Relaxed structures from a DFT study of these cases:
- a 2-atom Pt cluster on bare WC(0001), ending in W
- a single Pt adatom on bare WC(0001), ending in W
- a 3-atom Pt cluster on bare WC(0001), ending in W
- a 4-atom Pt cluster on bare WC(0001), ending in W
- a 5-atom Pt cluster on bare WC(0001), ending in W
- a 6-atom Pt cluster on bare WC(0001), ending in W

They can include metastable forms and reference structures, such as a clean host or a free molecule. Learned potentials proposed many of the starting structures, and made any amorphous part.

A slab (C36Pt3W48), relaxed in RPBE with the first 36 atoms held:
87
Lattice="10.0706 0 0 -5.0353 8.7213 0 0 0 27" pbc="T T F"
W 0 0 2
W 5.035 0 2
W 2.518 1.454 2
W 7.553 1.454 2
W 0 2.907 2
W 5.035 2.907 2
W -2.518 4.361 2
W 2.518 4.361 2
W 0 5.814 2
W 5.035 5.814 2
W -2.518 7.268 2
W 2.518 7.268 2
C 1.678 0 3.416
C 6.714 0 3.416
C -0.839 1.454 3.416
C 4.196 1.454 3.416
C 1.678 2.907 3.416
C 6.714 2.907 3.416
C -0.839 4.361 3.416
C 4.196 4.361 3.416
C -3.357 5.814 3.416
C 1.678 5.814 3.416
C -0.839 7.268 3.416
C 4.196 7.268 3.416
W 0 0 4.833
W 5.035 0 4.833
W 2.518 1.454 4.833
W 7.553 1.454 4.833
W 0 2.907 4.833
W 5.035 2.907 4.833
W -2.518 4.361 4.833
W 2.518 4.361 4.833
W 0 5.814 4.833
W 5.035 5.814 4.833
W -2.518 7.268 4.833
W 2.518 7.268 4.833
C 1.677 -0.001 6.278
C -0.837 1.453 6.271
C 4.195 1.452 6.269
C 1.68 2.908 6.272
C 6.714 2.907 6.267
C -0.838 4.361 6.269
C 4.196 4.363 6.271
C -3.358 5.816 6.271
C 1.68 5.815 6.278
C -0.841 7.266 6.272
C 4.196 7.269 6.279
C 1.678 8.719 6.271
W 0 0.001 7.713
W 2.517 1.453 7.703
W 7.552 1.454 7.693
W 0.002 2.908 7.701
W 5.036 2.906 7.69
W -2.517 4.36 7.69
W 2.519 4.361 7.708
W 0.001 5.815 7.703
W 5.035 5.815 7.712
W -2.519 7.267 7.708
W 2.517 7.268 7.713
W -0.002 8.72 7.701
C 6.703 0.008 9.143
C -0.841 1.467 9.143
C 4.199 1.452 9.139
C 1.68 2.907 9.144
C 6.715 2.905 9.132
C -0.84 4.358 9.139
C 4.2 4.361 9.145
C 6.711 5.811 9.145
C -0.84 7.266 9.144
C 1.68 0.006 9.18
C 1.673 5.816 9.18
C 4.194 7.271 9.18
W 5.036 0.019 10.519
W 2.549 1.482 10.546
W 7.541 1.474 10.503
W -0.017 2.916 10.519
W 5.039 2.907 10.495
W 7.552 4.357 10.496
W -0.04 5.801 10.546
W 10.039 0.041 10.568
W 2.532 4.305 10.553
W 5.07 5.753 10.568
W -2.476 7.228 10.553
W 2.498 7.316 10.568
Pt 1.743 5.788 12.514
Pt -3.367 8.653 12.514
Pt 4.231 7.207 12.585

A slab (C36Pt3W48), relaxed in PBEsol with the first 36 atoms held:
87
Lattice="10.0706 0 0 -5.0353 8.7213 0 0 0 27" pbc="T T F"
W 0 0 2
W 5.035 0 2
W 2.518 1.454 2
W 7.553 1.454 2
W 0 2.907 2
W 5.035 2.907 2
W -2.518 4.361 2
W 2.518 4.361 2
W 0 5.814 2
W 5.035 5.814 2
W -2.518 7.268 2
W 2.518 7.268 2
C 1.678 0 3.416
C 6.714 0 3.416
C -0.839 1.454 3.416
C 4.196 1.454 3.416
C 1.678 2.907 3.416
C 6.714 2.907 3.416
C -0.839 4.361 3.416
C 4.196 4.361 3.416
C -3.357 5.814 3.416
C 1.678 5.814 3.416
C -0.839 7.268 3.416
C 4.196 7.268 3.416
W 0 0 4.833
W 5.035 0 4.833
W 2.518 1.454 4.833
W 7.553 1.454 4.833
W 0 2.907 4.833
W 5.035 2.907 4.833
W -2.518 4.361 4.833
W 2.518 4.361 4.833
W 0 5.814 4.833
W 5.035 5.814 4.833
W -2.518 7.268 4.833
W 2.518 7.268 4.833
C -0.837 1.454 6.246
C 4.195 1.452 6.245
C 1.68 2.907 6.248
C 6.714 2.907 6.243
C -0.838 4.361 6.245
C 4.195 4.362 6.247
C -3.358 5.816 6.247
C -0.84 7.267 6.248
C 1.678 8.72 6.246
C 1.678 -0.001 6.254
C 1.679 5.814 6.254
C 4.196 7.268 6.254
W 7.552 1.456 7.65
W 5.035 2.906 7.648
W -2.517 4.36 7.648
W 0 0.002 7.665
W 2.517 1.453 7.66
W 0.002 2.908 7.658
W 2.519 4.36 7.664
W 0.001 5.815 7.66
W 5.036 5.814 7.667
W -2.518 7.266 7.664
W 2.516 7.268 7.665
W -0.002 8.72 7.658
C 1.679 0.005 9.112
C 6.701 0.012 9.075
C -0.843 1.471 9.075
C 4.198 1.451 9.077
C 1.68 2.905 9.082
C 6.714 2.906 9.069
C -0.838 4.358 9.077
C 4.2 4.36 9.08
C 1.674 5.816 9.112
C 6.712 5.811 9.08
C -0.838 7.266 9.082
C 4.195 7.27 9.109
W 5.036 0.02 10.437
W 7.54 1.476 10.417
W -0.017 2.916 10.437
W 5.038 2.905 10.411
W 7.553 4.358 10.411
W 10.032 0.044 10.47
W 2.547 1.477 10.464
W 2.534 4.301 10.467
W 5.074 5.747 10.48
W -0.035 5.8 10.464
W -2.474 7.224 10.467
W 2.499 7.323 10.47
Pt 1.777 5.809 12.366
Pt 4.23 7.208 12.43
Pt -3.402 8.634 12.366

A slab (C36Pt3W48), relaxed in RPBE with the first 36 atoms held:
87
Lattice="10.0706 0 0 -5.0353 8.7213 0 0 0 27" pbc="T T F"
W 0 0 2
W 5.035 0 2
W 2.518 1.454 2
W 7.553 1.454 2
W 0 2.907 2
W 5.035 2.907 2
W -2.518 4.361 2
W 2.518 4.361 2
W 0 5.814 2
W 5.035 5.814 2
W -2.518 7.268 2
W 2.518 7.268 2
C 1.678 0 3.416
C 6.714 0 3.416
C -0.839 1.454 3.416
C 4.196 1.454 3.416
C 1.678 2.907 3.416
C 6.714 2.907 3.416
C -0.839 4.361 3.416
C 4.196 4.361 3.416
C -3.357 5.814 3.416
C 1.678 5.814 3.416
C -0.839 7.268 3.416
C 4.196 7.268 3.416
W 0 0 4.833
W 5.035 0 4.833
W 2.518 1.454 4.833
W 7.553 1.454 4.833
W 0 2.907 4.833
W 5.035 2.907 4.833
W -2.518 4.361 4.833
W 2.518 4.361 4.833
W 0 5.814 4.833
W 5.035 5.814 4.833
W -2.518 7.268 4.833
W 2.518 7.268 4.833
C 1.679 0.001 6.268
C -0.839 1.454 6.268
C 4.198 1.453 6.269
C 1.68 2.91 6.271
C 6.712 2.908 6.269
C -0.84 4.362 6.269
C 4.194 4.361 6.277
C 1.68 5.813 6.277
C 6.711 5.814 6.27
C -0.838 7.266 6.269
C 4.195 7.266 6.271
C 1.68 8.719 6.269
W 0 0 7.696
W 5.036 -0.001 7.701
W 2.518 1.454 7.699
W 7.552 1.455 7.695
W 0 2.908 7.699
W 5.034 2.907 7.707
W 2.518 4.361 7.718
W 7.552 4.361 7.701
W 0 5.813 7.707
W 5.033 5.815 7.712
W -2.516 7.268 7.695
W 2.519 7.266 7.712
C 1.679 0.006 9.14
C 6.716 0.002 9.141
C 4.197 1.443 9.145
C -0.835 1.457 9.14
C 1.675 2.902 9.144
C 6.713 2.905 9.141
C -0.849 4.357 9.145
C -3.357 5.817 9.141
C -0.841 7.266 9.141
C 4.197 7.27 9.149
C 4.199 4.354 9.185
C 1.671 5.813 9.185
W 0.006 0.01 10.507
W 5.031 0.006 10.521
W 2.516 1.435 10.512
W 7.559 1.458 10.506
W -0.016 2.897 10.512
W -2.511 4.36 10.521
W -2.517 7.275 10.506
W 5.064 2.876 10.558
W 2.487 4.308 10.584
W -0.042 5.823 10.558
W 5.09 5.842 10.565
W 2.514 7.329 10.565
Pt 4.249 4.402 12.526
Pt 1.689 5.88 12.526
Pt 2.729 4.724 14.533

A slab (C36Pt3W48), relaxed in PBEsol with the first 36 atoms held:
87
Lattice="10.0706 0 0 -5.0353 8.7213 0 0 0 27" pbc="T T F"
W 0 0 2
W 5.035 0 2
W 2.518 1.454 2
W 7.553 1.454 2
W 0 2.907 2
W 5.035 2.907 2
W -2.518 4.361 2
W 2.518 4.361 2
W 0 5.814 2
W 5.035 5.814 2
W -2.518 7.268 2
W 2.518 7.268 2
C 1.678 0 3.416
C 6.714 0 3.416
C -0.839 1.454 3.416
C 4.196 1.454 3.416
C 1.678 2.907 3.416
C 6.714 2.907 3.416
C -0.839 4.361 3.416
C 4.196 4.361 3.416
C -3.357 5.814 3.416
C 1.678 5.814 3.416
C -0.839 7.268 3.416
C 4.196 7.268 3.416
W 0 0 4.833
W 5.035 0 4.833
W 2.518 1.454 4.833
W 7.553 1.454 4.833
W 0 2.907 4.833
W 5.035 2.907 4.833
W -2.518 4.361 4.833
W 2.518 4.361 4.833
W 0 5.814 4.833
W 5.035 5.814 4.833
W -2.518 7.268 4.833
W 2.518 7.268 4.833
C 1.679 0.001 6.244
C -0.839 1.455 6.244
C 4.198 1.453 6.245
C 1.68 2.91 6.246
C 6.712 2.908 6.245
C -0.841 4.362 6.245
C 6.711 5.814 6.246
C -0.838 7.266 6.245
C 4.195 7.267 6.247
C 1.679 8.72 6.245
C 4.194 4.361 6.253
C 1.68 5.813 6.253
W 0 0 7.654
W 2.519 1.454 7.656
W 7.553 1.456 7.652
W 0 2.908 7.656
W 5.035 2.906 7.663
W 2.517 4.36 7.674
W 7.552 4.36 7.658
W -0.001 5.813 7.663
W 5.033 5.815 7.668
W -2.516 7.269 7.652
W 2.52 7.267 7.668
W 0 8.72 7.658
C 1.679 0.006 9.076
C 6.716 0.004 9.076
C 4.197 1.442 9.082
C -0.834 1.458 9.076
C 1.673 2.898 9.078
C 6.715 2.904 9.076
C -0.85 4.356 9.081
C 4.2 4.353 9.117
C -3.355 5.818 9.076
C 1.67 5.814 9.117
C -0.842 7.267 9.076
C 4.198 7.272 9.083
W 0.007 0.012 10.422
W 5.033 0.005 10.437
W 2.517 1.433 10.429
W 7.559 1.458 10.422
W -0.018 2.897 10.429
W -2.513 4.361 10.437
W -2.517 7.276 10.422
W 5.067 2.875 10.471
W 2.483 4.3 10.493
W -0.044 5.825 10.471
W 5.095 5.846 10.476
W 2.515 7.335 10.476
Pt 4.241 4.38 12.372
Pt 1.671 5.865 12.372
Pt 2.585 4.481 14.22

A slab (C36Pt4W48), relaxed in r2SCAN+rVV10 with the first 36 atoms held:
88
Lattice="10.0706 0 0 -5.0353 8.7213 0 0 0 27" pbc="T T F"
W 0 0 2
W 5.035 0 2
W 2.518 1.454 2
W 7.553 1.454 2
W 0 2.907 2
W 5.035 2.907 2
W -2.518 4.361 2
W 2.518 4.361 2
W 0 5.814 2
W 5.035 5.814 2
W -2.518 7.268 2
W 2.518 7.268 2
C 1.678 0 3.416
C 6.714 0 3.416
C -0.839 1.454 3.416
C 4.196 1.454 3.416
C 1.678 2.907 3.416
C 6.714 2.907 3.416
C -0.839 4.361 3.416
C 4.196 4.361 3.416
C -3.357 5.814 3.416
C 1.678 5.814 3.416
C -0.839 7.268 3.416
C 4.196 7.268 3.416
W 0 0 4.833
W 5.035 0 4.833
W 2.518 1.454 4.833
W 7.553 1.454 4.833
W 0 2.907 4.833
W 5.035 2.907 4.833
W -2.518 4.361 4.833
W 2.518 4.361 4.833
W 0 5.814 4.833
W 5.035 5.814 4.833
W -2.518 7.268 4.833
W 2.518 7.268 4.833
C 6.715 2.906 6.249
C 4.194 4.362 6.249
C 1.679 0 6.259
C 6.713 0 6.254
C -0.838 1.454 6.259
C 4.195 1.452 6.251
C 1.679 2.907 6.254
C -0.838 4.36 6.252
C -3.357 5.815 6.25
C 1.678 5.816 6.259
C -0.84 7.268 6.259
C 4.195 7.269 6.252
W 5.036 0.001 7.674
W 2.518 1.455 7.674
W 7.554 1.454 7.666
W 0.002 2.907 7.674
W 5.036 2.909 7.652
W 2.517 4.362 7.666
W 7.553 4.358 7.66
W -0.002 5.815 7.67
W 5.033 5.812 7.66
W -2.518 7.267 7.671
W 2.516 7.27 7.674
W -5.034 8.72 7.67
C 6.712 0.005 9.096
C -0.84 1.453 9.124
C 4.199 1.459 9.083
C 1.684 2.908 9.096
C 6.715 2.906 9.082
C -0.846 4.351 9.081
C 4.194 4.361 9.082
C 1.678 5.814 9.124
C 6.703 5.797 9.084
C -0.845 7.269 9.12
C 4.191 7.258 9.081
C -3.354 8.717 9.12
W 5.039 2.913 10.421
W 7.532 4.35 10.443
W 5.036 5.791 10.443
W 5.067 0.079 10.49
W 2.57 1.521 10.49
W 7.516 1.465 10.473
W 0.008 2.943 10.487
W 2.546 4.335 10.473
W -0.049 5.778 10.48
W -2.544 7.221 10.484
W 2.545 7.293 10.487
W 5.028 8.661 10.48
Pt 1.771 0.036 12.448
Pt -0.71 1.44 12.392
Pt 1.602 5.92 12.392
Pt -0.855 7.366 12.448

A slab (C36Pt4W48), relaxed in r2SCAN+rVV10 with the first 36 atoms held:
88
Lattice="10.0706 0 0 -5.0353 8.7213 0 0 0 27" pbc="T T F"
W 0 0 2
W 5.035 0 2
W 2.518 1.454 2
W 7.553 1.454 2
W 0 2.907 2
W 5.035 2.907 2
W -2.518 4.361 2
W 2.518 4.361 2
W 0 5.814 2
W 5.035 5.814 2
W -2.518 7.268 2
W 2.518 7.268 2
C 1.678 0 3.416
C 6.714 0 3.416
C -0.839 1.454 3.416
C 4.196 1.454 3.416
C 1.678 2.907 3.416
C 6.714 2.907 3.416
C -0.839 4.361 3.416
C 4.196 4.361 3.416
C -3.357 5.814 3.416
C 1.678 5.814 3.416
C -0.839 7.268 3.416
C 4.196 7.268 3.416
W 0 0 4.833
W 5.035 0 4.833
W 2.518 1.454 4.833
W 7.553 1.454 4.833
W 0 2.907 4.833
W 5.035 2.907 4.833
W -2.518 4.361 4.833
W 2.518 4.361 4.833
W 0 5.814 4.833
W 5.035 5.814 4.833
W -2.518 7.268 4.833
W 2.518 7.268 4.833
C 1.68 0.002 6.249
C 9.229 1.454 6.249
C -0.841 4.36 6.249
C 1.68 5.813 6.249
C -0.839 7.27 6.249
C 4.197 7.266 6.249
C 6.713 0 6.25
C 4.197 1.455 6.258
C 1.679 2.907 6.251
C 6.712 2.907 6.258
C 4.197 4.359 6.258
C -3.357 5.814 6.25
W 0 0 7.656
W 5.037 0 7.673
W 2.516 1.455 7.673
W 7.552 1.452 7.673
W 0.001 2.907 7.664
W 5.035 2.907 7.684
W -2.518 4.363 7.673
W 2.516 4.359 7.673
W 0 5.814 7.656
W 5.037 5.815 7.673
W -2.518 7.267 7.664
W 2.517 7.269 7.664
C 1.676 0 9.081
C 4.191 1.445 9.123
C -0.838 1.452 9.081
C 1.67 2.907 9.095
C 6.724 2.907 9.123
C -0.838 4.362 9.081
C 4.191 4.37 9.123
C -3.352 5.822 9.095
C 1.676 5.815 9.081
C -0.839 7.266 9.081
C 4.197 7.27 9.081
C 1.683 8.714 9.095
W 0 0 10.431
W 0.008 2.907 10.448
W 0 5.814 10.431
W -2.522 7.261 10.448
W 2.514 7.275 10.448
W 2.462 1.415 10.49
W 7.614 1.425 10.49
W 5.035 2.908 10.494
W -2.457 4.389 10.49
W 2.462 4.4 10.49
W 5.029 5.881 10.49
W -0.006 8.654 10.49
Pt 4.164 1.398 12.414
Pt 6.778 2.907 12.414
Pt 4.164 4.417 12.414
Pt 5.035 2.907 14.325

A slab (C36Pt4W48), relaxed in RPBE with the first 36 atoms held:
88
Lattice="10.0706 0 0 -5.0353 8.7213 0 0 0 27" pbc="T T F"
W 0 0 2
W 5.035 0 2
W 2.518 1.454 2
W 7.553 1.454 2
W 0 2.907 2
W 5.035 2.907 2
W -2.518 4.361 2
W 2.518 4.361 2
W 0 5.814 2
W 5.035 5.814 2
W -2.518 7.268 2
W 2.518 7.268 2
C 1.678 0 3.416
C 6.714 0 3.416
C -0.839 1.454 3.416
C 4.196 1.454 3.416
C 1.678 2.907 3.416
C 6.714 2.907 3.416
C -0.839 4.361 3.416
C 4.196 4.361 3.416
C -3.357 5.814 3.416
C 1.678 5.814 3.416
C -0.839 7.268 3.416
C 4.196 7.268 3.416
W 0 0 4.833
W 5.035 0 4.833
W 2.518 1.454 4.833
W 7.553 1.454 4.833
W 0 2.907 4.833
W 5.035 2.907 4.833
W -2.518 4.361 4.833
W 2.518 4.361 4.833
W 0 5.814 4.833
W 5.035 5.814 4.833
W -2.518 7.268 4.833
W 2.518 7.268 4.833
C 1.679 0 6.278
C 6.713 0 6.273
C -0.838 1.454 6.277
C 4.195 1.452 6.271
C 1.679 2.906 6.273
C 6.715 2.906 6.268
C -0.838 4.36 6.272
C 4.194 4.362 6.268
C -3.356 5.816 6.27
C 1.678 5.816 6.277
C -0.84 7.268 6.278
C 4.195 7.269 6.272
W 0.001 -0.001 7.707
W 5.036 0 7.709
W 2.518 1.454 7.709
W 7.553 1.453 7.7
W 0.002 2.907 7.708
W 5.036 2.908 7.686
W -2.518 4.359 7.695
W 2.517 4.361 7.7
W -0.001 5.815 7.707
W 5.034 5.814 7.695
W -2.518 7.268 7.707
W 2.517 7.269 7.708
C 6.711 0.001 9.148
C 4.197 1.454 9.136
C 1.681 2.906 9.148
C 6.715 2.906 9.132
C -0.843 4.354 9.137
C 4.194 4.362 9.132
C 6.707 5.802 9.138
C 4.192 7.261 9.137
C -0.84 1.454 9.177
C 1.679 5.814 9.177
C -0.843 7.268 9.174
C -3.355 8.718 9.174
W 7.512 1.465 10.537
W 5.037 2.911 10.485
W 2.548 4.331 10.537
W 7.532 4.349 10.508
W 5.036 5.791 10.508
W 5.062 0.067 10.557
W 2.562 1.511 10.557
W 0.003 2.939 10.554
W -0.037 5.78 10.556
W -2.542 7.226 10.559
W 2.544 7.287 10.554
W 5.024 8.672 10.556
Pt -0.742 1.459 12.515
Pt 1.634 5.901 12.515
Pt 1.758 0.032 12.573
Pt -0.851 7.353 12.573

A slab (C36Pt4W48), relaxed in PBEsol with the first 36 atoms held:
88
Lattice="10.0706 0 0 -5.0353 8.7213 0 0 0 27" pbc="T T F"
W 0 0 2
W 5.035 0 2
W 2.518 1.454 2
W 7.553 1.454 2
W 0 2.907 2
W 5.035 2.907 2
W -2.518 4.361 2
W 2.518 4.361 2
W 0 5.814 2
W 5.035 5.814 2
W -2.518 7.268 2
W 2.518 7.268 2
C 1.678 0 3.416
C 6.714 0 3.416
C -0.839 1.454 3.416
C 4.196 1.454 3.416
C 1.678 2.907 3.416
C 6.714 2.907 3.416
C -0.839 4.361 3.416
C 4.196 4.361 3.416
C -3.357 5.814 3.416
C 1.678 5.814 3.416
C -0.839 7.268 3.416
C 4.196 7.268 3.416
W 0 0 4.833
W 5.035 0 4.833
W 2.518 1.454 4.833
W 7.553 1.454 4.833
W 0 2.907 4.833
W 5.035 2.907 4.833
W -2.518 4.361 4.833
W 2.518 4.361 4.833
W 0 5.814 4.833
W 5.035 5.814 4.833
W -2.518 7.268 4.833
W 2.518 7.268 4.833
C 6.713 0 6.248
C 4.195 1.452 6.246
C 1.679 2.907 6.248
C 6.715 2.906 6.244
C -0.838 4.36 6.247
C 4.194 4.361 6.244
C -3.357 5.815 6.244
C 4.195 7.269 6.247
C 1.679 0 6.252
C -0.838 1.454 6.253
C 1.678 5.816 6.253
C -0.84 7.269 6.252
W 5.036 2.909 7.644
W 5.037 0.002 7.665
W 2.518 1.456 7.665
W 7.553 1.453 7.658
W 0.002 2.907 7.665
W 2.517 4.361 7.658
W 7.552 4.358 7.651
W -0.002 5.815 7.661
W 5.033 5.812 7.651
W -2.518 7.267 7.661
W 2.516 7.27 7.665
W -5.034 8.72 7.661
C 6.713 0.003 9.085
C -0.84 1.454 9.109
C 4.198 1.457 9.072
C 1.681 2.909 9.085
C 6.715 2.905 9.071
C -0.847 4.352 9.069
C 4.194 4.361 9.071
C 1.679 5.814 9.109
C 6.704 5.797 9.071
C -0.844 7.27 9.102
C 4.192 7.256 9.069
C -3.353 8.718 9.102
W 5.037 2.911 10.404
W 7.531 4.349 10.425
W 5.036 5.789 10.425
W 5.066 0.074 10.472
W 2.566 1.517 10.472
W 7.519 1.465 10.457
W 0.004 2.942 10.468
W 2.545 4.337 10.457
W -0.048 5.782 10.461
W -2.543 7.224 10.464
W 2.545 7.288 10.468
W 5.031 8.663 10.461
Pt 1.769 0.03 12.421
Pt -0.704 1.432 12.367
Pt 1.593 5.921 12.367
Pt -0.859 7.362 12.421

A slab (C36Pt4W48), relaxed in RPBE with the first 36 atoms held:
88
Lattice="10.0706 0 0 -5.0353 8.7213 0 0 0 27" pbc="T T F"
W 0 0 2
W 5.035 0 2
W 2.518 1.454 2
W 7.553 1.454 2
W 0 2.907 2
W 5.035 2.907 2
W -2.518 4.361 2
W 2.518 4.361 2
W 0 5.814 2
W 5.035 5.814 2
W -2.518 7.268 2
W 2.518 7.268 2
C 1.678 0 3.416
C 6.714 0 3.416
C -0.839 1.454 3.416
C 4.196 1.454 3.416
C 1.678 2.907 3.416
C 6.714 2.907 3.416
C -0.839 4.361 3.416
C 4.196 4.361 3.416
C -3.357 5.814 3.416
C 1.678 5.814 3.416
C -0.839 7.268 3.416
C 4.196 7.268 3.416
W 0 0 4.833
W 5.035 0 4.833
W 2.518 1.454 4.833
W 7.553 1.454 4.833
W 0 2.907 4.833
W 5.035 2.907 4.833
W -2.518 4.361 4.833
W 2.518 4.361 4.833
W 0 5.814 4.833
W 5.035 5.814 4.833
W -2.518 7.268 4.833
W 2.518 7.268 4.833
C 1.68 0.002 6.268
C 6.714 0 6.269
C 4.197 1.455 6.276
C 9.229 1.454 6.268
C 1.679 2.907 6.269
C 6.712 2.907 6.276
C -0.841 4.36 6.268
C 4.197 4.359 6.276
C -3.357 5.814 6.269
C 1.68 5.813 6.268
C -0.839 7.27 6.268
C 4.196 7.266 6.268
W 0 0 7.69
W 5.037 0 7.707
W 2.517 1.455 7.707
W 7.552 1.452 7.707
W 0.001 2.907 7.698
W 5.035 2.907 7.721
W -2.519 4.362 7.707
W 2.517 4.359 7.707
W 0 5.814 7.69
W 5.037 5.814 7.707
W -2.518 7.267 7.698
W 2.517 7.269 7.698
C 1.677 0.001 9.134
C 9.231 1.452 9.134
C 1.672 2.907 9.145
C -0.84 4.362 9.134
C -3.354 5.82 9.145
C 1.677 5.813 9.134
C -0.838 7.268 9.134
C 4.197 7.268 9.134
C 1.682 8.716 9.145
C 4.192 1.447 9.178
C 6.722 2.907 9.178
C 4.192 4.368 9.178
W 0 0 10.495
W 0.008 2.907 10.513
W 0 5.814 10.495
W -2.522 7.261 10.513
W 2.514 7.275 10.513
W 2.465 1.419 10.556
W 7.609 1.425 10.556
W 5.035 2.907 10.575
W -2.462 4.389 10.556
W 2.465 4.395 10.556
W 5.032 5.877 10.556
W -0.003 8.659 10.556
Pt 4.157 1.385 12.536
Pt 6.793 2.907 12.536
Pt 4.157 4.429 12.536
Pt 5.035 2.907 14.501

A slab (C36Pt4W48), relaxed in PBEsol with the first 36 atoms held:
88
Lattice="10.0706 0 0 -5.0353 8.7213 0 0 0 27" pbc="T T F"
W 0 0 2
W 5.035 0 2
W 2.518 1.454 2
W 7.553 1.454 2
W 0 2.907 2
W 5.035 2.907 2
W -2.518 4.361 2
W 2.518 4.361 2
W 0 5.814 2
W 5.035 5.814 2
W -2.518 7.268 2
W 2.518 7.268 2
C 1.678 0 3.416
C 6.714 0 3.416
C -0.839 1.454 3.416
C 4.196 1.454 3.416
C 1.678 2.907 3.416
C 6.714 2.907 3.416
C -0.839 4.361 3.416
C 4.196 4.361 3.416
C -3.357 5.814 3.416
C 1.678 5.814 3.416
C -0.839 7.268 3.416
C 4.196 7.268 3.416
W 0 0 4.833
W 5.035 0 4.833
W 2.518 1.454 4.833
W 7.553 1.454 4.833
W 0 2.907 4.833
W 5.035 2.907 4.833
W -2.518 4.361 4.833
W 2.518 4.361 4.833
W 0 5.814 4.833
W 5.035 5.814 4.833
W -2.518 7.268 4.833
W 2.518 7.268 4.833
C 1.68 0.001 6.244
C 6.714 0 6.245
C 9.23 1.454 6.244
C 1.679 2.907 6.245
C -0.841 4.36 6.244
C -3.357 5.814 6.245
C 1.68 5.813 6.244
C -0.839 7.27 6.244
C 4.196 7.266 6.244
C 4.196 1.454 6.251
C 6.713 2.907 6.251
C 4.196 4.36 6.251
W 0 0 7.648
W 0 5.814 7.648
W 2.516 1.454 7.663
W 7.553 1.452 7.663
W 0.001 2.907 7.656
W 5.035 2.907 7.672
W -2.517 4.363 7.663
W 2.516 4.36 7.663
W 5.037 5.816 7.663
W -2.518 7.267 7.656
W 2.517 7.269 7.656
W 0.001 8.72 7.663
C 4.19 1.443 9.104
C -0.837 1.453 9.071
C 1.672 2.907 9.083
C 6.727 2.907 9.104
C -0.837 4.362 9.071
C 4.19 4.372 9.104
C -3.354 5.82 9.083
C 1.677 5.816 9.071
C -0.84 7.266 9.071
C 4.196 7.27 9.071
C -3.358 8.72 9.071
C 1.682 8.716 9.083
W 0 0 10.413
W 0.008 2.907 10.43
W 0 5.814 10.413
W -2.522 7.261 10.43
W 2.513 7.275 10.43
W 2.467 1.417 10.47
W 7.61 1.428 10.47
W 5.035 2.907 10.466
W -2.461 4.387 10.47
W 2.467 4.397 10.47
W 5.029 5.877 10.47
W -0.006 8.659 10.47
Pt 4.176 1.419 12.392
Pt 6.754 2.907 12.392
Pt 4.176 4.395 12.392
Pt 5.035 2.907 14.317

A slab (C36Pt5W48), relaxed in r2SCAN+rVV10 with the first 36 atoms held:
89
Lattice="10.0706 0 0 -5.0353 8.7213 0 0 0 27" pbc="T T F"
W 0 0 2
W 5.035 0 2
W 2.518 1.454 2
W 7.553 1.454 2
W 0 2.907 2
W 5.035 2.907 2
W -2.518 4.361 2
W 2.518 4.361 2
W 0 5.814 2
W 5.035 5.814 2
W -2.518 7.268 2
W 2.518 7.268 2
C 1.678 0 3.416
C 6.714 0 3.416
C -0.839 1.454 3.416
C 4.196 1.454 3.416
C 1.678 2.907 3.416
C 6.714 2.907 3.416
C -0.839 4.361 3.416
C 4.196 4.361 3.416
C -3.357 5.814 3.416
C 1.678 5.814 3.416
C -0.839 7.268 3.416
C 4.196 7.268 3.416
W 0 0 4.833
W 5.035 0 4.833
W 2.518 1.454 4.833
W 7.553 1.454 4.833
W 0 2.907 4.833
W 5.035 2.907 4.833
W -2.518 4.361 4.833
W 2.518 4.361 4.833
W 0 5.814 4.833
W 5.035 5.814 4.833
W -2.518 7.268 4.833
W 2.518 7.268 4.833
C -0.84 1.453 6.25
C 1.68 0 6.257
C 6.714 0 6.252
C 4.196 1.453 6.253
C 1.678 2.907 6.251
C 6.712 2.909 6.257
C -0.839 4.36 6.251
C 4.196 4.362 6.258
C 1.679 5.815 6.257
C 6.712 5.814 6.253
C -0.838 7.269 6.258
C 4.196 7.268 6.252
W 0.001 0.001 7.661
W 5.036 0.001 7.674
W 2.517 1.451 7.667
W 7.553 1.455 7.661
W -0.002 2.904 7.662
W 5.034 2.908 7.667
W 2.515 4.362 7.666
W 7.551 4.359 7.667
W 0.002 5.812 7.665
W 5.035 5.816 7.674
W -2.517 7.267 7.667
W 2.519 7.27 7.669
C 6.716 0.002 9.086
C 4.191 1.444 9.086
C 9.229 1.45 9.083
C 1.666 2.898 9.078
C 6.711 2.905 9.117
C -0.841 4.345 9.078
C 4.189 4.366 9.116
C 1.678 5.813 9.112
C 6.707 5.805 9.086
C -0.831 7.265 9.116
C 4.196 7.271 9.086
C -3.357 8.718 9.117
W -0.009 2.892 10.449
W 5.078 0.04 10.491
W 10.036 0.009 10.463
W 7.578 1.428 10.463
W 2.516 1.488 10.477
W 4.988 2.874 10.473
W 2.482 4.325 10.473
W -2.487 4.377 10.476
W -0.013 5.766 10.473
W 5.048 5.871 10.491
W -2.523 7.211 10.472
W 2.556 7.334 10.477
Pt 6.627 3.008 12.386
Pt 4.148 4.46 12.445
Pt 1.712 5.873 12.439
Pt -0.729 7.276 12.445
Pt -3.225 8.696 12.386
